Relaxed point defects in Be9C3N2 (Immm)

Each is one defect in a periodic cell, named by the atoms that it adds and removes. Nearby atoms may have rearranged, and its site needn't be the most stable one. Unless it was free, the lattice is the bulk crystal's, which may come from another functional.

One N vacancy (Be72C24N15, net moment 1 μB), relaxed in r2SCAN:
111
Lattice="-6.1417 -5.9578 0 6.1417 -5.9578 0 15.3543 -10.4262 10.8733" pbc="T T T"
C 0.003 -8.932 0
C -3.08 -5.958 0.003
C 6.14 -5.959 0.007
C -0.002 -2.982 0
C 3.071 -2.978 0.001
Be 0.002 -7.44 1.049
Be 0 -4.475 1.049
Be 1.523 -11.916 1.105
Be 0 -10.421 1.074
Be 3.066 -10.427 1.085
Be -1.531 -8.929 1.092
Be 1.532 -8.93 1.088
Be 4.61 -8.943 1.088
Be 6.14 -7.452 1.074
Be -3.075 -7.447 1.088
Be 3.076 -7.447 1.076
Be -1.543 -5.958 1.088
Be 1.545 -5.958 1.084
Be 4.618 -5.958 1.101
Be 3.076 -4.468 1.085
Be 1.531 -2.985 1.092
C 1.51 -10.417 2.173
C 4.607 -10.438 2.154
C 4.631 -7.456 2.173
C 7.651 -7.456 2.175
C -1.534 -7.435 2.155
C 1.536 -7.435 2.153
C 1.535 -4.48 2.154
C 4.632 -4.459 2.173
Be 6.142 -10.469 3.126
Be 0.001 -7.405 3.125
Be 0.001 -10.335 3.167
Be 6.141 -7.538 3.167
Be 4.577 -14.846 3.286
Be 3.032 -13.401 3.293
Be 1.507 -11.915 3.303
Be 4.555 -11.916 3.277
Be 7.73 -11.916 3.275
Be 3.032 -10.43 3.292
Be 9.252 -10.43 3.291
Be 4.576 -8.984 3.284
Be 7.707 -8.984 3.286
Be 1.566 -8.889 3.284
Be 3.11 -7.443 3.288
Be 4.634 -5.959 3.299
N 3.038 -11.915 4.079
N 9.246 -11.916 4.077
N 3.071 -8.937 4.076
N 9.213 -8.937 4.076
N 6.143 -14.731 4.187
N 6.142 -11.916 4.185
N 6.142 -9.1 4.187
Be 6.142 -13.32 5.214
Be 6.141 -10.512 5.214
Be 12.288 -10.082 5.214
Be 6.141 -7.791 5.214
Be 9.213 -14.894 5.654
Be 3.031 -11.915 5.655
Be 9.253 -11.916 5.652
Be 9.213 -8.937 5.654
N 9.212 -16.381 6.68
N 9.214 -13.407 6.678
N 9.214 -10.424 6.678
N 9.212 -7.451 6.679
N 6.142 -13.391 6.799
N 12.283 -13.438 6.764
N 6.14 -10.44 6.799
N 12.285 -10.393 6.764
Be 12.284 -11.916 7.512
Be 10.763 -16.389 7.581
Be 12.283 -14.912 7.598
Be 7.661 -13.399 7.579
Be 10.769 -13.413 7.571
Be 13.798 -13.414 7.571
Be 6.141 -11.916 7.601
Be 7.66 -10.432 7.577
Be 10.77 -10.417 7.569
Be 13.799 -10.418 7.573
Be 12.284 -8.919 7.598
Be 10.764 -7.442 7.579
Be 9.216 -11.915 7.749
Be 9.213 -14.894 7.756
Be 15.354 -14.895 7.752
Be 15.352 -11.916 7.755
C 10.732 -17.874 8.714
C 13.834 -17.873 8.711
C 7.689 -14.891 8.709
C 10.736 -14.897 8.71
C 13.829 -14.898 8.707
C 16.88 -14.893 8.707
C 10.746 -11.915 8.688
C 13.823 -11.916 8.69
Be 13.823 -19.36 9.778
Be 12.28 -17.873 9.794
Be 15.354 -17.871 9.816
Be 10.742 -16.385 9.784
Be 13.821 -16.385 9.775
Be 16.893 -16.385 9.768
Be 9.213 -14.893 9.83
Be 12.28 -14.896 9.792
Be 15.355 -14.896 9.82
Be 18.429 -14.893 9.792
Be 10.75 -13.403 9.77
Be 13.818 -13.406 9.77
Be 16.886 -13.406 9.778
Be 12.287 -11.915 9.763
Be 15.355 -11.917 9.827
Be 13.82 -10.427 9.776
C 15.357 -16.385 10.866
C 18.435 -16.385 10.869
C 12.284 -13.404 10.868
